Relaxed structures from a DFT study of the aqueous cleavage of the Si-O bond of Si(OSiH3)2(OH)-OSiH3 (a cluster model of SiO2) by H3PO4 with H3O⁺; 3 further explicit waters, its parts already together

They can include metastable forms and fragments. Learned potentials proposed many of the starting structures.

The reactants' complex (22 H, 12 O, 1 P and 4 Si atoms, charge +1, singlet), relaxed in B3LYP-D4 in a continuum of water:
39
pbc="F F F"
O 0.602 -0.609 -2.206
Si -0.568 0.536 -2.026
O -0.923 1.155 -3.471
Si -1.324 2.448 -4.421
O -1.821 -0.181 -1.335
Si -2.92 -1.36 -0.993
O -0.077 1.721 -1.021
Si 1.261 2.592 -0.548
O 0.799 0.327 1.832
P -0.369 -0.601 2.344
O -1.555 0.347 2.646
O 0.002 -1.132 3.776
O -0.66 -1.712 1.382
O -2.232 2.046 0.876
O 2.853 -1.306 1.299
O 2.213 -2.598 3.644
O 1.083 -2.349 -0.299
H 1.324 -0.481 -2.841
H -0.541 2.355 -5.673
H -2.773 2.39 -4.721
H -1.002 3.705 -3.706
H -3.512 -1.09 0.333
H -3.982 -1.313 -2.027
H -2.266 -2.687 -1.023
H 2.41 1.681 -0.361
H 1.577 3.582 -1.604
H 0.913 3.284 0.709
H 1.63 -0.165 1.573
H -1.835 1.026 1.92
H 0.806 -1.736 3.788
H -2.198 2.943 1.245
H 0.306 -2.135 0.369
H -1.532 2.021 0.192
H 3.777 -1.07 1.124
H 2.829 -1.82 2.142
H 2.792 -2.511 4.419
H 2.062 -3.553 3.546
H 1.902 -2.021 0.195
H 0.95 -1.727 -1.08

The products' complex (22 H, 12 O, 1 P and 4 Si atoms, charge +1, singlet), relaxed in B3LYP-D4 in a continuum of water:
39
pbc="F F F"
O 1.451 -0.344 -1.597
Si 0.213 0.595 -1.066
O 0.757 2.008 -0.552
Si 0.653 3.516 0.114
O -0.916 0.755 -2.189
Si -2.463 0.622 -2.759
O 0.778 -3.025 -1.232
Si -0.823 -3.339 -1.599
O -0.373 -0.303 0.176
P -0.749 -0.329 1.707
O -2.283 -0.099 1.79
O -0.101 0.939 2.351
O -0.343 -1.621 2.318
O -3.026 1.857 0.311
O 3.197 -0.927 0.685
O 2.493 0.981 2.569
O 1.651 -2.84 1.236
H 1.919 -0.118 -2.417
H 1.636 3.603 1.216
H 0.977 4.507 -0.937
H -0.716 3.749 0.626
H -3.259 -0.238 -1.858
H -3.056 1.973 -2.858
H -2.387 0.01 -4.105
H -0.893 -4.707 -2.157
H -1.645 -3.258 -0.369
H -1.291 -2.344 -2.591
H 1.119 -2.13 -1.465
H -2.634 0.69 1.236
H 0.906 0.939 2.466
H -3.982 1.913 0.154
H 0.862 -2.403 1.715
H -2.777 2.717 0.687
H 2.803 -0.64 -0.162
H 3.003 -0.201 1.323
H 2.829 1.878 2.404
H 2.824 0.74 3.45
H 2.337 -2.066 1.065
H 1.309 -3.061 0.314

An intermediate (22 H, 12 O, 1 P and 4 Si atoms, charge +1, singlet), relaxed in B3LYP-D4 in a continuum of water:
39
pbc="F F F"
O 1.742 -1.547 1.825
Si 0.87 -1.153 0.11
O 1.136 -2.734 -0.217
Si 0.803 -3.755 -1.477
O 1.993 -0.006 -0.13
Si 2.834 1.031 -1.084
O -0.431 -0.669 1.009
Si -1.87 -1.339 1.493
O 0.054 -0.928 -1.458
P -0.81 0.169 -2.101
O -2.248 0.033 -1.484
O -0.26 1.553 -2.021
O -0.928 -0.219 -3.63
O 2.341 0.644 3.136
O -3.326 2.125 -0.257
O 0.067 1.885 2.012
O -0.866 3.056 -0.093
H 2.531 -2.107 1.744
H 1.341 -5.079 -1.09
H 1.469 -3.296 -2.718
H -0.658 -3.861 -1.696
H 4.271 0.88 -0.747
H 2.416 2.421 -0.798
H 2.643 0.716 -2.518
H -2.308 -2.357 0.513
H -1.679 -1.979 2.817
H -2.858 -0.245 1.608
H -0.537 2.47 -0.883
H 1.658 1.261 2.792
H -0.159 0.967 1.736
H 3.189 1.017 2.848
H -1.194 -1.137 -3.815
H 2.017 -0.726 2.35
H -3.752 1.833 0.567
H -3.997 2.641 -0.735
H -0.464 2.66 0.76
H -0.513 2.078 2.767
H -1.849 2.851 -0.057
H -2.668 0.848 -1.077

An intermediate (22 H, 12 O, 1 P and 4 Si atoms, charge +1, singlet), relaxed in B3LYP-D4 in a continuum of water:
39
pbc="F F F"
O -1.546 2.265 -0.01
Si -0.501 0.825 -0.55
O 0.622 1.879 -1.055
Si 1.959 2.109 -1.999
O -1.719 0.248 -1.462
Si -3.194 0.607 -2.125
O 0.502 -0.635 -1.141
Si 0.018 -1.766 -2.322
O -0.355 0.304 1.016
P -0.847 -0.775 2.046
O -2.18 -0.458 2.615
O 0.283 -0.793 3.131
O -0.884 -2.159 1.329
O -3.244 1.862 1.803
O 2.631 -1.123 0.108
O 2.552 0.312 2.397
O 1.292 -3.405 0.837
H -1.061 3.091 0.155
H 3.17 1.735 -1.234
H 1.861 1.283 -3.224
H 2.006 3.544 -2.354
H -4.205 0.742 -1.052
H -3.104 1.863 -2.903
H -3.54 -0.523 -3.015
H -0.278 -1.047 -3.574
H 1.207 -2.629 -2.48
H -1.136 -2.545 -1.841
H 1.398 -0.818 -0.639
H -2.918 1.011 2.202
H 1.166 -0.38 2.872
H -3.196 2.522 2.512
H 0.006 -2.644 1.148
H -2.251 2.14 0.757
H 3.447 -1.005 -0.403
H 2.706 -0.551 0.915
H 2.456 1.271 2.277
H 3.288 0.199 3.021
H 1.949 -2.705 0.616
H 1.639 -3.853 1.624

An intermediate (22 H, 12 O, 1 P and 4 Si atoms, charge +1, singlet), relaxed in B3LYP-D4 in a continuum of water:
39
pbc="F F F"
O -0.714 0.813 -1.414
Si -1.073 0.533 0.21
O -1.6 -0.982 0.683
Si -3.019 -1.763 0.317
O -2.652 1.174 0.028
Si -3.59 2.168 0.925
O -0.622 1.589 1.395
Si 0.74 1.952 2.25
O 0.709 -0.143 0.286
P 1.477 -1.437 0.166
O 1.463 -2.295 1.45
O 2.977 -1.132 -0.128
O 0.932 -2.376 -0.957
O 1.427 0.865 -2.724
O -0.434 -1.859 3.048
O 1.584 -1.663 -3.418
O 3.4 1.291 -1.031
H -1.441 1.245 -1.89
H -4.153 -1.22 1.1
H -2.811 -3.183 0.686
H -3.308 -1.659 -1.132
H -3.083 3.565 0.91
H -3.679 1.717 2.339
H -4.954 2.158 0.341
H 1.834 2.409 1.359
H 1.203 0.801 3.059
H 0.374 3.063 3.161
H -0.227 -1.161 3.69
H 2.196 1.082 -2.11
H 3.193 -0.203 -0.453
H 1.556 -0.078 -3.054
H 1.154 -2.123 -1.905
H 0.554 0.856 -2.154
H -1.016 -1.44 2.378
H 0.714 -2.118 2.153
H 2.449 -2.008 -3.697
H 0.959 -1.916 -4.118
H 4.275 1.511 -1.392
H 3.207 1.968 -0.359

An intermediate (22 H, 12 O, 1 P and 4 Si atoms, charge +1, singlet), relaxed in B3LYP-D4 in a continuum of water:
39
pbc="F F F"
O -1.783 0.416 0.909
Si -0.987 -0.065 -0.476
O -1.85 -0.457 -1.806
Si -2.365 -1.839 -2.558
O -1.2 1.802 -1.086
Si -1.994 2.343 -2.473
O 0.624 0.165 -0.592
Si 1.846 0.49 -1.642
O -0.484 -4.053 0.537
P 0.056 -2.622 0.937
O 0.026 -2.362 2.409
O 1.519 -2.584 0.368
O -0.867 -1.712 0.109
O 1.509 1.392 2.325
O 3.049 -0.783 1.559
O 0.427 3.127 0.373
O -0.5 0.013 3.141
H -2.148 1.314 0.891
H -3.325 -2.569 -1.697
H -3.035 -1.412 -3.806
H -1.212 -2.71 -2.879
H -1.377 1.754 -3.678
H -1.815 3.812 -2.471
H -3.424 1.992 -2.376
H 1.458 1.585 -2.563
H 3.03 0.895 -0.854
H 2.16 -0.723 -2.433
H -0.044 -4.799 0.983
H 0.328 0.579 2.924
H 2.124 -1.91 0.809
H 0.038 3.871 0.857
H 2.119 0.686 1.996
H 2.012 1.882 2.995
H 3.833 -0.553 1.034
H 3.4 -1.165 2.381
H -0.588 2.424 -0.54
H 0.808 2.532 1.062
H -1.125 0.216 2.374
H -0.241 -0.969 2.957

An intermediate (22 H, 12 O, 1 P and 4 Si atoms, charge +1, singlet), relaxed in B3LYP-D4 in a continuum of water:
39
pbc="F F F"
O -0.106 0.943 1.569
Si 0.57 -0.171 0.552
O 0.022 -0.327 -0.973
Si 0.431 -0.555 -2.548
O 1.987 -0.879 0.964
Si 2.565 -2.157 1.837
O 1.751 1.3 -0.108
Si 3.436 1.358 0.019
O -2.605 -1.951 -0.127
P -1.415 -2.474 0.591
O -1.767 -3.349 1.864
O -0.631 -3.407 -0.424
O -0.453 -1.445 1.205
O -3.35 0.49 -0.308
O -2.747 1.351 2.014
O 0.318 3.134 -1.251
O -2.039 1.846 -2.042
H -3.028 -0.478 -0.291
H 1.538 -1.539 -2.633
H -0.758 -1.072 -3.259
H 0.87 0.721 -3.16
H 2.05 -3.43 1.276
H 4.039 -2.117 1.731
H 2.153 -2.035 3.255
H 3.829 1.311 1.44
H 4.035 0.249 -0.748
H 3.814 2.659 -0.578
H 0.307 1.819 1.584
H -2.426 -4.05 1.709
H 0.138 -3.882 -0.062
H 0.159 3.889 -0.66
H -2.796 1.026 -0.987
H -3.159 0.864 0.634
H -1.776 1.166 1.983
H -3.104 0.779 2.712
H 0.726 3.514 -2.047
H 1.258 2.054 -0.573
H -2.604 2.531 -2.432
H -1.233 2.316 -1.728
